Relaxed structures: P63/mmc Mg(0001) on Fd-3m YPt2(111)

3 cells of Mg(0001) on 1 of YPt2(111), with [01-10] along [10-1]; the film is strained by −0.8% and −0.8% in the plane and +0.5% along its normal. The learned potential PET-MAD placed the film on the substrate, for up to three pairs of terminations. DFT then relaxed up to 6 Å on each side of the interface, with the rest of the substrate held and the rest of the film rigid, and the same atoms of each slab alone.

The interface (Mg15Pt12Y6), relaxed in r2SCAN+rVV10:
33
Lattice="5.3971 0 0 -2.6986 4.674 0 0 0 38.4" pbc="T T F"
Y 0.006 0 7.276
Pt -0.008 3.107 7.627
Y 2.701 1.556 8.413
Pt 0.004 1.564 9.913
Pt -1.351 3.888 9.907
Pt 1.34 3.899 9.908
Y 2.7 1.56 11.643
Pt 0 0 12.107
Y 0 3.116 12.658
Pt 1.375 0.709 14.307
Pt 4.08 0.85 14.3
Pt 2.609 3.118 14.299
Y 0.003 3.112 15.957
Pt 2.691 1.567 16.477
Y 5.39 0.001 17.181
Pt 1.272 2.243 18.671
Pt -1.405 2.436 18.671
Pt 0.099 4.658 18.662
Mg 2.702 4.66 20.22
Mg 2.688 1.55 20.831
Mg -0.009 3.107 20.871
Mg 0.881 1.522 23.364
Mg 3.569 3.136 23.357
Mg 0.922 4.673 23.366
Mg 2.682 1.54 25.95
Mg -0.016 3.098 25.95
Mg 2.682 4.656 25.95
Mg 0.884 1.536 28.556
Mg 3.582 3.094 28.556
Mg 0.884 4.652 28.556
Mg 2.683 1.54 31.183
Mg -0.016 3.098 31.183
Mg 2.683 4.656 31.183

The strained slab of P63/mmc Mg(0001) alone (Mg15), relaxed in r2SCAN+rVV10:
15
Lattice="5.3971 0 0 -2.6986 4.674 0 0 0 24" pbc="T T F"
Mg 2.687 1.551 6.773
Mg -0.012 3.109 6.771
Mg 2.686 4.667 6.772
Mg 0.884 1.549 9.396
Mg 3.585 3.107 9.399
Mg 0.887 4.666 9.397
Mg 2.688 1.551 11.996
Mg -0.011 3.109 11.996
Mg 2.688 4.667 11.996
Mg 0.889 1.547 14.601
Mg 3.588 3.105 14.601
Mg 0.889 4.663 14.601
Mg 2.689 1.551 17.229
Mg -0.01 3.109 17.229
Mg 2.689 4.667 17.229

The interface (Mg15Pt12Y6), relaxed in r2SCAN+rVV10:
33
Lattice="5.3971 0 0 -2.6986 4.674 0 0 0 38.4" pbc="T T F"
Pt 1.375 2.329 7.346
Pt 4.025 2.327 7.344
Pt 2.698 0.035 7.351
Y 0.002 0.003 8.455
Pt -0.001 3.114 9.47
Y 2.7 1.558 9.924
Pt 0 1.558 11.624
Pt -1.349 3.895 11.624
Pt 1.349 3.895 11.624
Y 2.699 1.558 13.276
Pt 5.389 0.005 13.807
Y -0.008 3.121 14.279
Pt 1.367 0.799 16
Pt 4.027 0.772 16.02
Pt 2.72 3.09 15.998
Y 0.011 3.106 17.495
Y -2.695 4.67 18.372
Pt 2.691 1.565 18.479
Mg 2.064 0.025 20.702
Mg 4.342 1.781 20.696
Mg 1.676 2.875 20.696
Mg 0.001 0.014 23.062
Mg 2.701 1.574 23.336
Mg 0.003 3.13 23.289
Mg 1.806 0.019 25.814
Mg -0.893 1.577 25.814
Mg 1.806 3.135 25.814
Mg 0.007 0.015 28.42
Mg 2.706 1.573 28.42
Mg 0.007 3.131 28.42
Mg 1.807 0.019 31.047
Mg -0.892 1.577 31.047
Mg 1.807 3.135 31.047
